Relaxed surfaces of AsGaTe2 (R-3m)

Miller indices refer to the conventional cell with roughly a = 4.2 Å, c = 20.5 Å. A slab's termination, or an adsorbate's site, needn't be the most stable one. Unless it was free, the lattice is the bulk crystal's, which may come from another functional.

A (20-25) slab (14 As, 14 Ga and 28 Te atoms), relaxed in r2SCAN+rVV10:
56
Lattice="8.33 0 0 -2.0825 14.8856 0 0 0 25.8091" pbc="T T F"
As 0.388 0.022 7.476
Te 6.248 1.933 7.589
Te 2.05 2.037 7.656
Ga -0.082 3.856 8.214
Ga 4.402 4.051 8.244
Te 6.367 6.068 8.225
Te 2.15 6.081 8.267
As 4.189 7.833 8.945
As 0.283 8.101 8.992
Te 2.086 10.232 9.142
Te 6.248 10.271 9.079
Ga -0.02 12.193 9.631
Ga 4.254 12.287 9.663
Te 2.067 14.363 9.807
Te 6.271 14.4 9.984
As 6.193 1.383 10.162
As 2.273 1.577 10.404
Te -0.033 3.501 10.984
Te 4.131 3.568 10.997
Ga 2.034 5.474 11.03
Ga 6.365 5.6 11.005
Te 0.061 7.639 11.58
Te 4.191 7.583 11.567
As 6.265 9.701 11.663
As 2.191 9.853 11.887
Te 4.165 11.762 12.431
Te -0.044 11.725 12.468
Ga 2.044 13.73 12.529
Te 2.127 0.816 13.341
Ga 6.286 13.697 13.28
Te 6.247 0.779 13.378
As -0.109 2.688 13.922
As 4.147 2.84 14.146
Te 2.021 4.903 14.229
Te 6.222 4.958 14.242
Ga 4.047 6.941 14.804
Ga 0.049 7.067 14.779
Te 2.116 9.041 14.825
Te 6.281 8.974 14.812
As -0.19 10.965 15.405
As 4.219 11.158 15.647
Te 2.059 13.027 15.825
Te 6.263 13.063 16.002
Ga 6.158 0.254 16.146
Ga 2.102 0.349 16.178
Te -0.004 2.31 16.667
Te 4.165 2.27 16.73
As 1.799 4.441 16.817
As 6.224 4.708 16.864
Te -0.068 6.46 17.542
Te 4.046 6.473 17.584
Ga 6.011 8.49 17.565
Ga 2.164 8.685 17.595
Te 0.033 10.505 18.153
Te 4.164 10.608 18.22
As 1.695 12.519 18.333

A (20-25) slab (22 As, 22 Ga and 44 Te atoms), relaxed in r2SCAN+rVV10:
88
Lattice="8.33 0 0 -2.0825 14.8856 0 0 0 32.4086" pbc="T T F"
Te 6.336 1.984 7.463
Te 2.158 1.547 7.607
As -1.145 14.035 7.716
Ga 0.254 3.585 7.989
Ga 4.349 3.904 8.042
Te 2.049 6.042 8.17
Te 6.202 6.115 8.225
As 4.28 7.795 8.824
As 0.229 7.951 8.887
Te 2.074 10.293 9.1
Te 6.309 10.312 9.138
Ga 0.11 12.349 9.412
Ga 4.259 12.15 9.768
As 6.361 1.46 10.015
Te 2.128 14.263 9.993
Te 6.178 14.34 10.107
As 2.368 1.366 10.443
Te 0.027 3.516 10.817
Te 4.178 3.498 10.824
Ga 2.146 5.454 10.96
Ga 6.331 5.494 11.155
Te 0.034 7.57 11.525
Te 4.164 7.559 11.544
As 6.42 9.642 11.688
As 2.277 9.726 11.779
Te 0.022 11.729 12.423
Te 4.193 11.686 12.515
Ga 2.188 13.682 12.728
Ga 6.352 13.681 13.104
Te 2.094 0.85 13.317
Te 6.241 0.863 13.295
As 0.125 2.759 13.643
As 4.39 2.87 13.931
Te 2.072 4.975 14.131
Te 6.257 4.989 14.122
Ga 4.23 6.883 14.633
Ga 0.03 6.955 14.718
Te 6.228 9.048 14.895
Te 2.069 9.05 14.856
As 0.064 10.947 15.152
As 4.229 11.03 15.588
Te 2.061 13.104 15.801
Te 6.248 13.119 15.896
Ga 6.251 0.248 16.102
Ga 2.079 0.321 16.306
Te -0.001 2.335 16.513
Te 4.187 2.35 16.608
As 2.019 4.424 16.821
As 6.183 4.508 17.257
Te 0.019 6.407 17.513
Te 4.179 6.404 17.553
Ga 6.217 8.5 17.691
Ga 2.017 8.572 17.775
Te -0.01 10.466 18.287
Te 4.175 10.48 18.278
As 1.858 12.585 18.478
As 6.122 12.696 18.766
Te 0.007 14.591 19.114
Te 4.153 14.605 19.091
Ga -0.104 1.774 19.305
Ga 4.059 1.773 19.681
Te 2.054 3.768 19.894
Te 6.225 3.726 19.985
As 3.971 5.728 20.63
As -0.172 5.812 20.721
Te 2.083 7.896 20.864
Te 6.214 7.885 20.883
Ga -0.083 9.961 21.254
Ga 4.101 10.001 21.449
Te 6.221 11.939 21.592
Te 2.07 11.957 21.585
As 3.879 14.089 21.966
Te 0.069 1.114 22.302
Te 4.119 1.192 22.416
As -0.113 13.994 22.394
Ga 1.989 3.304 22.64
Ga 6.137 3.105 22.997
Te -0.061 5.143 23.27
Te 4.173 5.162 23.309
As 6.019 7.503 23.522
As 1.968 7.66 23.585
Te 0.045 9.34 24.184
Te 4.199 9.413 24.239
Ga 1.898 11.551 24.367
Ga 5.993 11.87 24.419
As 7.393 1.42 24.693
Te 4.089 13.908 24.802
Te -0.089 13.471 24.946

A (2 1 -3 10) slab (15 As, 15 Ga and 30 Te atoms), relaxed in r2SCAN+rVV10:
60
Lattice="8.336 0 0 -2.081 10.8212 0 0 0 31.2498" pbc="T T F"
Te 3.452 2.277 7.324
Ga 5.721 4.098 7.664
Te 4.099 6.394 8.214
Te -0.069 6.493 8.238
As 1.157 3.164 8.299
Ga 6.148 8.187 8.947
As 1.71 8.257 8.982
Te 4.202 10.448 9.192
Te -0.074 10.349 9.438
As 4.088 1.296 9.805
Ga -0.153 1.486 9.889
Te 6.303 3.549 10.474
Te 2.128 3.707 10.687
As 4.101 5.628 10.756
Ga -0.119 5.566 10.929
Te 6.26 7.614 11.707
Te 2.046 7.653 11.66
As 4.127 9.569 12.08
Ga -0.086 9.621 12.176
Te 0.014 0.846 12.707
Te 4.153 0.809 12.8
As 6.129 2.703 13.389
Ga 2.056 2.708 13.53
Te 4.149 4.84 13.893
Te -0.001 4.818 13.966
As 6.203 6.698 14.547
Ga 2.06 6.765 14.584
Te 4.172 8.873 14.922
Te 0.008 8.828 15.122
As 0 0 15.625
Ga 4.168 0 15.625
Te 6.247 1.994 16.128
Te 2.083 1.948 16.328
As 0.052 4.123 16.703
Ga 4.195 4.056 16.666
Te 6.256 6.003 17.284
Te 2.106 5.981 17.357
Ga 4.199 8.114 17.72
As 0.126 8.119 17.861
Te 2.102 10.012 18.45
Te 6.242 9.975 18.543
Ga 6.341 1.2 19.074
As 2.129 1.252 19.17
Te -0.005 3.208 19.543
Te 4.209 3.168 19.59
Ga 6.374 5.255 20.321
As 2.154 5.193 20.494
Te 4.127 7.115 20.563
Te -0.048 7.272 20.776
Ga 6.408 9.335 21.36
As 2.167 9.525 21.445
Te 6.329 0.472 21.812
Te 2.053 0.374 22.058
Ga 0.107 2.634 22.302
As 4.545 2.565 22.268
Te 6.324 4.328 23.012
Te 2.156 4.427 23.036
As 5.098 7.657 22.951
Ga 0.534 6.723 23.585
Te 2.803 8.544 23.926

A (2 0 -2 11) slab (16 As, 16 Ga and 32 Te atoms), relaxed in r2SCAN+rVV10:
64
Lattice="4.165 0 0 0 37.9661 0 0 0 24.61" pbc="T T F"
Ga 0 7.444 7.05
Te 2.082 5.42 7.351
Te 0 24.319 7.572
Te 0 20.171 7.874
Te 2.082 1.111 7.973
As 0 3.022 8.03
As 2.082 22.451 7.995
Ga 2.082 18.321 8.504
Ga 0 37.029 8.684
Te 0 16.081 8.769
Te 2.082 34.994 8.835
Te 0 11.891 9.204
As 2.082 14.202 9.227
Te 2.082 30.855 9.394
As 0 32.838 9.418
Ga 2.082 10.111 9.673
Ga 0 28.93 9.871
As 2.082 5.944 9.953
Te 0 7.874 9.974
Te 2.082 26.823 10.066
As 0 24.866 10.205
Te 0 3.695 10.566
Ga 0 20.623 10.623
Te 2.082 22.685 10.64
Ga 2.082 1.634 10.815
Te 2.082 18.61 11.362
Te 0 37.569 11.44
As 2.082 35.564 11.532
As 0 16.662 11.555
Te 2.082 14.429 11.876
Te 0 33.461 11.998
Ga 0 12.358 12.111
Ga 2.082 31.33 12.499
Te 2.082 10.227 12.612
Te 0 29.259 12.734
As 0 8.124 13.078
As 2.082 27.027 13.055
Te 2.082 6.119 13.17
Te 0 25.078 13.248
Ga 0 4.088 13.795
Te 2.082 2.027 14.044
Te 0 21.003 13.97
Ga 2.082 23.065 13.987
As 2.082 18.822 14.405
Te 0 16.866 14.544
Te 2.082 35.814 14.636
Ga 2.082 14.758 14.739
As 0 37.744 14.657
Ga 0 33.577 14.937
As 2.082 10.85 15.192
Te 0 12.833 15.216
As 0 29.487 15.383
Te 2.082 31.797 15.406
Te 0 8.695 15.775
Te 2.082 27.607 15.841
Ga 2.082 6.659 15.926
Ga 0 25.367 16.106
As 2.082 2.7 16.58
Te 0 4.611 16.637
As 0 21.238 16.614
Te 2.082 23.517 16.736
Te 2.082 19.369 17.038
Te 0 0.302 17.259
Ga 2.082 36.245 17.56

A (1 1 -2 12) slab (8 As, 8 Ga and 16 Te atoms), relaxed in r2SCAN+rVV10:
32
Lattice="7.214 0 0 2.4047 10.7586 0 0 0 23.5126" pbc="T T F"
Te 7.202 9.715 7.06
Te 2.373 4.28 7.189
Ga 3.592 1.673 7.353
As 8.326 7.286 7.49
Te 3.54 8.125 8.369
Te 6.029 2.665 8.453
As 4.449 5.327 8.508
Ga 9.401 10.713 8.566
Ga 6.085 9.28 9.605
As 1.183 3.847 9.672
Te 2.371 1.052 9.839
Te 7.166 6.526 9.782
As 4.837 2.131 10.962
Te 3.586 4.856 11.007
Ga 2.421 7.584 10.96
Te 8.402 10.204 11.183
Te 7.228 3.279 12.33
Te 4.83 8.628 12.505
As 1.174 0.594 12.55
Ga 5.995 5.899 12.553
Te 3.64 1.673 13.674
Te 8.464 6.958 13.731
As 7.233 9.636 13.841
Ga 2.331 4.204 13.908
Ga 6.229 2.771 14.947
As 3.968 8.156 15.005
Te 7.196 0.06 15.059
Te 4.876 5.358 15.144
As 7.304 6.197 16.022
Ga 2.42 1.052 16.16
Te 6.044 9.204 16.323
Te 1.215 3.769 16.453

A (21-37) slab (18 As, 18 Ga and 36 Te atoms), relaxed in r2SCAN+rVV10:
72
Lattice="9.3186 0 0 -3.7122 17.774 0 0 0 25.3764" pbc="T T F"
Ga -2.078 12.311 7.319
Te 0.718 11.63 7.391
Te 7.472 2.575 7.56
Te 3.81 0.735 8.034
Te 6.476 9.571 8.004
As 0.621 1.669 8.06
As 3.859 10.438 8.084
Ga 6.486 0.114 8.528
Ga 0.07 9.101 8.463
Te 2.794 8.025 8.66
Te 5.6 16.843 8.66
Te -0.962 6.162 9.115
Te 1.937 15.038 9.088
As -0.904 16.29 9.134
As 5.659 7.118 9.261
Ga 1.814 5.283 9.73
Ga 4.631 14.161 9.704
As 0.879 12.603 9.843
Te 4.652 4.422 9.889
As 7.441 3.689 10.042
Te -1.861 13.372 9.984
Te 0.9 2.6 10.532
Te 3.724 11.465 10.508
Ga 3.746 1.774 10.639
Ga 6.56 10.697 10.667
Te 6.509 0.881 11.242
Te -0.033 9.798 11.207
As 2.684 8.782 11.433
As 5.488 17.655 11.493
Ga -0.89 7.133 11.789
Te 5.579 7.958 11.773
Ga 1.911 15.944 11.784
Te -0.87 16.907 11.774
Te 1.801 6.224 12.368
Te 4.662 15.093 12.402
As 4.643 5.325 12.589
As -1.829 14.306 12.787
Te 7.471 4.537 12.975
Te 1.013 13.407 13.009
Te 3.684 2.724 13.602
Ga 0.904 3.687 13.592
Te 6.553 11.673 13.603
Ga 3.704 12.498 13.588
As 6.645 1.976 13.883
As 0.13 10.848 13.943
Te 0.017 0.976 14.134
Te 2.847 9.833 14.17
Ga 2.78 0.082 14.738
Ga 5.572 8.933 14.71
Te 1.914 17.031 14.844
Te -0.91 8.166 14.869
As 4.692 15.942 15.335
Te 4.675 6.259 15.393
As 1.935 7.027 15.534
Te -1.838 15.209 15.487
Ga 1 14.348 15.647
Ga 7.502 5.47 15.672
As 6.474 12.512 16.115
As 3.718 3.341 16.243
Te 0.877 4.593 16.289
Te 3.776 13.469 16.261
Te 6.533 2.787 16.717
Te 0.02 11.606 16.717
Ga 0.04 1.743 16.849
Ga 2.744 10.53 16.914
As 5.906 0.188 17.316
Te 2.717 1.122 17.342
As -1.045 9.192 17.293
Te 5.657 10.06 17.372
Te 4.661 17.055 17.817
Te 2.096 8.001 17.985
Ga 4.892 7.32 18.058

A (21-34) slab (8 As, 8 Ga and 16 Te atoms), relaxed in r2SCAN+rVV10:
32
Lattice="7.221 0 0 2.4023 10.7545 0 0 0 23.4893" pbc="T T F"
Te 2.34 4.246 7.112
Te 7.271 9.733 7.14
Ga 3.612 1.72 7.391
As 8.39 7.211 7.437
Te 6.065 2.752 8.29
Ga 4.63 5.309 8.473
Te 3.546 8.061 8.451
As 6.949 0.061 8.63
As 1.354 3.846 9.533
Ga 6.038 9.242 9.626
Te 7.263 6.497 9.73
Te 2.373 1.034 9.861
Ga 4.887 2.243 10.857
As 2.418 7.485 11.022
Te 3.597 4.822 11.078
Te 8.395 10.242 11.093
Te 7.227 3.245 12.412
Te 4.832 8.579 12.397
As 1.186 0.581 12.467
Ga 5.937 5.823 12.632
Te 8.452 7.032 13.629
Te 3.561 1.57 13.759
Ga 7.189 9.579 13.864
As 2.25 4.221 13.956
As 3.875 8.006 14.859
Te 0.057 0.006 15.038
Ga 6.194 2.757 15.016
Te 4.76 5.314 15.2
As 2.434 0.855 16.052
Ga 7.212 6.347 16.098
Te 5.956 9.088 16.35
Te 1.263 3.821 16.377

A (2 1 -3 13) slab (22 As, 22 Ga and 44 Te atoms), relaxed in r2SCAN+rVV10:
88
Lattice="11.0195 0 0 -4.7226 18.029 0 0 0 25.5871" pbc="T T F"
Te -0.851 6.585 7.431
Te -3.359 15.634 7.439
As 0.134 -0.001 7.489
Te -0.021 10.602 7.706
Te 2.354 1.524 7.808
Ga 0.702 4.117 7.795
Ga -1.603 13.071 7.787
As 1.197 8.086 8.272
Te 3.088 5.575 8.408
Te 0.779 14.633 8.424
As -0.872 17.235 8.451
Te 6.288 0.692 8.797
Te 4.028 9.777 8.774
Ga 2.157 12.054 8.755
Ga 4.637 3.191 8.867
Te 7.119 4.754 9.406
As 5.484 7.502 9.447
Te 4.769 13.711 9.419
As 2.981 16.327 9.364
Ga 8.634 2.287 9.825
Te 7.856 8.865 9.873
Ga 6.181 11.233 9.894
As -1.678 6.412 10.007
Te 5.554 17.811 9.994
As 7.009 15.24 10.055
Ga -0.729 10.454 10.396
Te 0.002 3.854 10.542
Te -2.364 12.819 10.508
Ga 1.648 1.508 10.585
Te 0.732 7.928 10.891
As 2.361 5.404 10.996
As -0.06 14.406 11.012
Te -1.582 16.917 10.97
Ga 3.175 9.545 11.447
Te 1.544 11.914 11.527
Ga 5.581 0.568 11.564
Te 3.929 2.937 11.557
Te 4.731 7.073 11.946
Te 2.358 16.023 11.913
As 6.475 4.594 12.039
As 3.923 13.477 11.999
Te 7.89 2.06 12.533
Te 5.479 11.045 12.633
Ga 7.084 8.608 12.794
Ga 4.723 17.622 12.794
Te 8.689 6.171 12.954
Te 6.278 15.155 13.054
As 7.693 12.621 13.548
As -0.774 3.739 13.588
Te -1.583 10.143 13.641
Te 0.79 1.193 13.674
Te -0.78 14.279 14.03
Ga -2.433 16.647 14.023
Te 1.605 5.302 14.06
Ga -0.026 7.67 14.14
Te 4.73 0.299 14.617
As 3.209 2.809 14.575
As 0.787 11.811 14.591
Te 2.416 9.288 14.696
Te 3.146 13.362 15.045
Ga 1.501 15.707 15.002
Te 5.512 4.396 15.079
Ga 3.877 6.762 15.191
As 7.159 1.975 15.532
As 4.826 10.804 15.58
Te 3.892 17.433 15.593
Ga 7.987 5.982 15.693
Te 6.312 8.35 15.714
Ga 5.534 14.929 15.762
As -2.335 9.713 16.14
As 0.168 0.888 16.223
Te 9.399 3.504 16.168
Te 7.049 12.461 16.181
Ga -1.489 14.025 16.72
Ga 0.992 5.162 16.832
Te -0.879 7.438 16.813
Te -3.14 16.523 16.79
As -0.702 18.01 17.136
Te 2.369 2.582 17.163
Te 0.061 11.641 17.179
As 1.951 9.13 17.315
Ga 4.751 4.144 17.8
Ga 2.447 13.098 17.792
Te 0.794 15.692 17.779
Te 3.17 6.614 17.881
Te 6.507 1.581 18.148
As 3.014 17.216 18.098
Te 4 10.63 18.156

A (11-29) slab (14 As, 14 Ga and 28 Te atoms), relaxed in r2SCAN+rVV10:
56
Lattice="9.3186 0 0 1.8616 14.3073 0 0 0 25.0011" pbc="T T F"
Te 8.612 13.557 7.486
As 2.023 14.177 7.477
Te 7.5 6.378 7.626
Ga 5.698 12.696 8.011
Te 1.842 4.629 8.088
Ga 4.765 5.47 8.051
Te 2.886 11.739 8.171
As 8.52 4.152 8.703
As 9.416 10.917 8.932
Te 5.52 2.843 9.018
Te 6.486 10.087 9.066
Ga 2.708 2.279 9.422
Te 10.273 8.404 9.706
Ga 3.738 9.231 9.686
Te 9.358 1.149 9.778
As 6.59 0.276 9.938
As 7.43 7.495 10.127
Te 4.634 6.691 10.63
Te 5.57 13.777 10.648
Ga 1.936 5.674 10.69
Ga 2.871 12.879 10.81
Te 8.403 5.006 11.266
Te 9.356 12.14 11.284
As 5.584 3.939 11.463
As 6.414 11.294 11.57
Te 2.751 3.268 12.098
Te 3.666 10.441 12.239
Ga 10.24 9.469 12.315
Ga 9.339 2.533 12.686
Te 6.594 1.561 12.762
Te 7.509 8.734 12.904
As 3.846 0.709 13.431
As 4.676 8.063 13.538
Te 1.858 6.996 13.735
Te 2.766 14.169 13.718
Ga 9.251 13.431 14.191
Ga 8.324 6.328 14.311
Te 5.627 5.311 14.371
Te 6.552 12.532 14.353
As 2.83 4.507 14.875
As 3.67 11.726 15.064
Te 10.221 10.853 15.223
Ga 6.522 2.771 15.315
Te 9.306 3.598 15.295
Ga 7.553 9.723 15.579
Te 3.774 1.915 15.935
Te 4.741 9.16 15.983
As 0.844 1.085 16.069
As 1.74 7.85 16.298
Te 7.374 0.263 16.83
Te 8.419 7.374 16.913
Ga 5.496 6.532 16.95
Ga 6.424 13.614 16.99
Te 2.761 5.624 17.375
As 10.099 12.132 17.524
Te 3.51 12.753 17.515

A (01-15) slab (12 As, 12 Ga and 24 Te atoms), relaxed in r2SCAN+rVV10:
48
Lattice="8.33 0 0 2.0825 9.0829 0 0 0 30.4834" pbc="T T F"
As 0.079 0.069 7.483
Te 2.053 6.447 7.69
Te 6.267 6.215 7.821
Ga 2.053 3.433 8.544
Ga 6.308 3.472 8.673
Te 2.14 0.503 9.044
Te 6.232 0.498 9.017
As 8.343 6.744 9.513
As 4.393 6.678 9.711
Te 4.155 3.808 10.472
Te 8.386 3.845 10.55
Ga 8.308 1.002 11.043
Ga 4.236 1.014 11.312
Te 2.08 7.206 11.792
Te 6.251 7.208 11.769
As 1.956 4.502 12.566
As 6.227 4.388 12.754
Te 6.259 1.455 13.243
Te 2.062 1.451 13.263
Ga 4.147 7.676 13.698
Ga 8.446 7.7 13.785
Te 4.163 4.803 14.552
Te 8.321 4.82 14.559
As 4.082 1.92 15.127
As 8.413 1.922 15.357
Te 2.084 8.122 15.931
Te 6.256 8.105 15.925
Ga 6.131 5.225 16.699
Ga 2.1 5.249 16.785
Te 2.103 2.391 17.22
Te 6.236 2.387 17.24
As 8.351 8.537 17.73
As 4.291 8.423 17.917
Te 4.168 5.719 18.692
Te 8.327 5.717 18.714
Ga 8.259 2.828 19.171
Ga 4.187 2.84 19.441
Te 6.191 9.08 19.933
Te 0.01 0.034 20.011
As 1.855 6.247 20.773
As 6.235 6.181 20.971
Te 2.025 3.339 21.439
Te 6.263 3.344 21.466
Ga 6.187 0.37 21.81
Ga 2.112 0.409 21.939
Te 8.31 6.71 22.662
Te 4.194 6.478 22.793
As 4.086 3.773 23

A (10-14) slab (5 As, 5 Ga and 10 Te atoms), relaxed in r2SCAN+rVV10:
20
Lattice="4.165 0 0 0 8.336 0 0 0 26.0648" pbc="T T F"
Te 0 4.116 7.051
Te 0 8.322 7.17
Ga 2.082 1.938 7.316
As 2.082 5.946 7.316
As 0 8.268 9.896
Ga 0 4.069 10.039
Te 2.082 6.217 10.042
Te 2.082 2.088 10.136
As 2.082 2.081 13.032
Ga 2.082 6.249 13.032
Te 0 8.324 12.987
Te 0 4.174 13.078
Te 2.082 2.074 15.929
Ga 0 0.093 16.026
Te 2.082 6.281 16.023
As 0 4.23 16.169
Ga 2.082 2.224 18.749
As 2.082 6.552 18.749
Te 0 4.176 18.894
Te 0 0.046 19.014

A (2 0 -2 17) slab (22 As, 22 Ga and 44 Te atoms), relaxed in r2SCAN+rVV10:
88
Lattice="8.33 0 0 -2.0825 24.5605 0 0 0 25.2595" pbc="T T F"
Te 2.082 15.738 7.497
Te 6.248 15.728 7.487
As 6.244 24.349 7.539
Ga 2.106 6.942 7.585
Ga 6.227 6.954 7.583
Te -0.013 22.695 7.792
Te 4.181 22.694 7.796
Te 0 5.066 8.293
As 0.008 13.987 8.33
As 4.147 14.051 8.299
Te 4.172 4.979 8.365
Te 2.073 11.778 8.72
Te 6.256 11.783 8.725
Ga 6.252 20.892 8.725
Ga 2.073 20.773 8.829
As 2.163 2.893 9.409
As 6.159 2.912 9.404
Te -0.009 18.734 9.355
Te 4.177 18.719 9.365
Ga -0.007 10.095 9.708
Ga 4.169 10.068 9.703
Te 4.165 1.058 9.879
Te -0.005 0.981 10.011
As 6.249 16.744 10.002
As 2.084 16.824 10.012
Te 2.077 7.99 10.334
Te 6.263 7.989 10.34
Ga 0.034 23.463 10.498
Ga 4.137 23.462 10.501
As 0.001 6.07 10.788
As 4.166 6.124 10.822
Te 0.004 14.838 10.873
Te 4.158 14.858 10.859
Ga 2.107 12.757 11.341
Ga 6.224 12.77 11.344
Te 2.086 21.765 11.449
Te 6.247 21.753 11.448
Te 2.088 4.036 11.784
Te 6.24 4.041 11.786
As -0.047 19.648 11.949
As 4.21 19.649 11.954
Te 4.167 10.995 12.446
Te 0 11.015 12.454
Ga 0 2.115 12.63
Ga 4.165 2.115 12.63
Te 2.081 17.795 12.813
Te 6.247 17.776 12.805
As 2.037 9.141 13.306
As 6.294 9.142 13.31
Te 2.089 0.189 13.474
Te 6.242 0.194 13.476
Te 0.001 7.037 13.811
Te 4.161 7.025 13.81
Ga 0.023 16.02 13.916
Ga 4.14 16.033 13.919
Te 2.089 13.932 14.4
Te 6.243 13.952 14.387
As 2.081 22.666 14.437
As 6.247 22.72 14.472
Ga 2.111 5.328 14.759
Ga 6.214 5.327 14.761
Te -0.016 20.801 14.919
Te 4.171 20.8 14.925
Te 0.005 3.248 15.249
As 4.163 11.966 15.248
As -0.002 12.046 15.258
Te 4.165 3.172 15.381
Ga 2.078 18.722 15.557
Ga 6.254 18.695 15.552
As 2.171 1.318 15.855
As 6.167 1.337 15.85
Te 2.071 10.071 15.895
Te 6.256 10.056 15.904
Ga 4.174 8.017 16.431
Ga -0.004 7.898 16.534
Te -0.008 17.007 16.535
Te 4.174 17.012 16.539
As 6.239 14.803 16.929
Te 2.076 23.811 16.894
As 2.1 14.739 16.961
Te 6.248 23.724 16.966
Te 2.066 6.096 17.464
Te 6.261 6.095 17.467
As 0.004 4.441 17.72
Ga 0.02 21.836 17.677
Ga 4.142 21.848 17.675
Te 0 13.062 17.772
Te 4.165 13.052 17.763

A (21-37) slab (28 As, 28 Ga and 56 Te atoms), relaxed in r2SCAN+rVV10:
112
Lattice="9.3186 0 0 -3.7122 17.774 0 0 0 31.5522" pbc="T T F"
As 8.3 0.775 7.313
Te -0.531 16.694 7.291
Te 6.041 7.987 7.422
Te 4.626 15.224 7.946
Te 1.748 6.549 8.013
Ga 1.888 15.727 8.139
Ga -0.912 6.968 8.283
As 5.031 5.755 8.418
As -1.489 14.531 8.378
Te 7.543 4.453 8.517
Te 1.069 13.166 8.564
As 6.83 1.537 8.978
Ga 1.03 3.956 9
Te 3.616 2.796 9.117
Ga 3.849 12.74 9.129
Te 6.482 11.638 9.287
Te 0.07 0.851 9.66
Te 2.857 9.813 9.847
Ga 3.012 0.126 9.939
As 0.067 10.684 9.91
Ga 5.67 9.062 10.064
As 4.794 16.03 10.444
Te 1.931 16.951 10.539
As 1.977 7.329 10.623
Te -0.983 8.13 10.722
Te 4.719 6.333 11.038
Te -1.743 15.177 11.019
Ga 7.501 5.293 11.324
Ga 1.044 14.275 11.293
As 3.806 3.585 11.68
Te 0.921 4.612 11.716
As 6.555 12.574 11.82
Te 3.747 13.395 11.829
Te 6.512 2.757 12.345
Te 0.103 11.619 12.399
Ga 2.912 10.796 12.496
Ga 0.054 2.072 12.674
Te 2.789 1.071 12.908
Te 5.6 9.975 13.091
As 5.575 0.306 13.484
As -0.862 9.025 13.537
Te 1.928 8.192 13.62
Te 4.706 17.062 13.558
Ga -1.83 16.296 13.999
Ga 4.672 7.391 14.13
Te 7.423 6.473 14.292
Te 0.937 15.341 14.25
As 1.089 5.711 14.596
As 3.834 14.641 14.632
Te 3.752 4.694 14.737
Te -2.74 13.564 14.802
Ga 6.492 3.734 15.065
Ga -0.014 12.728 15.319
Te -0.038 2.953 15.415
Te 2.827 11.82 15.472
As 5.609 10.97 15.7
As 2.8 2.027 15.852
Te 5.582 1.177 16.081
Te -0.871 10.044 16.138
Ga 8.424 0.27 16.233
Ga 1.917 9.263 16.487
Te -1.881 17.207 16.75
Te 4.658 8.304 16.815
As 0.864 16.13 16.921
As 7.321 7.287 16.957
Te 0.986 6.524 17.26
Te 3.76 15.431 17.302
Ga 3.738 5.606 17.422
Ga -2.791 14.475 17.554
Te 6.481 4.805 17.932
As -0.047 3.973 18.015
Te -0.008 13.71 17.994
As 2.835 12.691 18.068
Te 2.809 3.022 18.461
Te 5.62 11.927 18.644
Ga -0.963 10.925 18.878
Ga 5.497 2.201 19.056
Te 8.307 1.378 19.153
Te 1.897 10.24 19.207
As 1.854 0.423 19.732
Te 0.95 17.376 19.724
Te 7.489 8.385 19.836
As 4.603 9.413 19.872
Ga 0.909 7.704 20.228
Ga 3.653 16.496 20.26
Te 3.691 6.664 20.514
Te -2.878 15.594 20.533
Te 0.074 4.868 20.83
As 6.433 5.669 20.929
Te 2.766 13.82 21.013
As -0.097 14.741 21.108
Ga 2.74 3.936 21.488
As 8.342 2.314 21.642
Ga 5.397 12.871 21.614
Te 5.552 3.184 21.705
Te -0.979 12.146 21.892
Te 1.928 1.359 22.265
Ga 4.56 0.257 22.424
Te 4.794 10.201 22.435
Ga 7.379 9.041 22.552
As 1.579 11.46 22.575
Te 0.867 8.544 23.036
Te 3.628 17.605 22.988
As 3.379 7.242 23.135
As -3.133 16.241 23.174
Ga 0.003 6.029 23.269
Ga 2.81 15.044 23.413
Te 6.661 6.448 23.539
Te 0.072 15.547 23.606
Te 2.369 5.01 24.131
As 0.11 12.222 24.239
Te 5.228 14.078 24.261

A (0001) slab (4 As, 4 Ga and 8 Te atoms), relaxed in r2SCAN+rVV10:
16
Lattice="4.165 0 0 0 7.214 0 0 0 27.8777" pbc="T T F"
As 0 0.016 7.605
Te 0 2.407 8.702
Te 2.082 5.973 8.824
Ga 2.082 1.365 10.312
Ga 0 4.744 10.733
Te 0 0.048 12.215
Te 2.082 3.562 12.3
As 2.082 6.073 13.723
As 0 2.343 14.155
Te 0 4.854 15.578
Te 2.082 1.154 15.663
Ga 2.082 3.672 17.145
Ga 0 7.052 17.565
Te 0 2.443 19.053
Te 2.082 6.01 19.176
As 2.082 1.186 20.273

A (10-17) slab (14 As, 14 Ga and 28 Te atoms), relaxed in r2SCAN+rVV10:
56
Lattice="4.165 0 0 0 21.6512 0 0 0 30.1404" pbc="T T F"
Ga 0 6.476 7.09
Te 2.082 4.513 7.7
Te 0 15.296 7.829
As 2.082 13.553 8.428
As 0 2.346 8.57
Te 2.082 0.4 8.726
Te 0 11.223 8.683
Ga 2.082 9.484 9.451
Ga 0 20.141 9.558
Te 0 7.287 9.909
Te 2.082 18.058 9.936
As 2.082 5.402 10.278
As 0 16.144 10.475
Te 0 3.229 11.053
Te 2.082 14.059 11.085
Ga 0 11.968 11.407
Ga 2.082 1.229 11.581
Te 2.082 10.021 12.29
Te 0 20.869 12.28
As 2.082 18.853 12.789
As 0 8.062 12.93
Te 2.082 6.008 13.32
Te 0 16.857 13.326
Ga 0 4.051 14.017
Ga 2.082 14.894 14.053
Te 2.082 2.008 14.545
Te 0 12.826 14.521
As 0 0 15.07
As 2.082 10.826 15.07
Te 0 8.825 15.62
Te 2.082 19.643 15.595
Ga 2.082 6.757 16.088
Ga 0 17.6 16.124
Te 0 4.794 16.814
Te 2.082 15.644 16.82
As 0 13.589 17.211
As 2.082 2.799 17.351
Te 0 0.782 17.861
Te 2.082 11.631 17.851
Ga 2.082 20.422 18.559
Ga 0 9.683 18.734
Te 2.082 7.592 19.056
Te 0 18.422 19.087
As 0 5.508 19.665
As 2.082 16.249 19.862
Te 2.082 3.593 20.204
Te 0 14.365 20.231
Ga 0 1.51 20.582
Ga 2.082 12.167 20.69
Te 2.082 21.251 21.414
Te 0 10.429 21.458
As 0 19.305 21.57
As 2.082 8.098 21.713
Te 0 6.356 22.311
Te 2.082 17.138 22.441
Ga 0 15.175 23.051
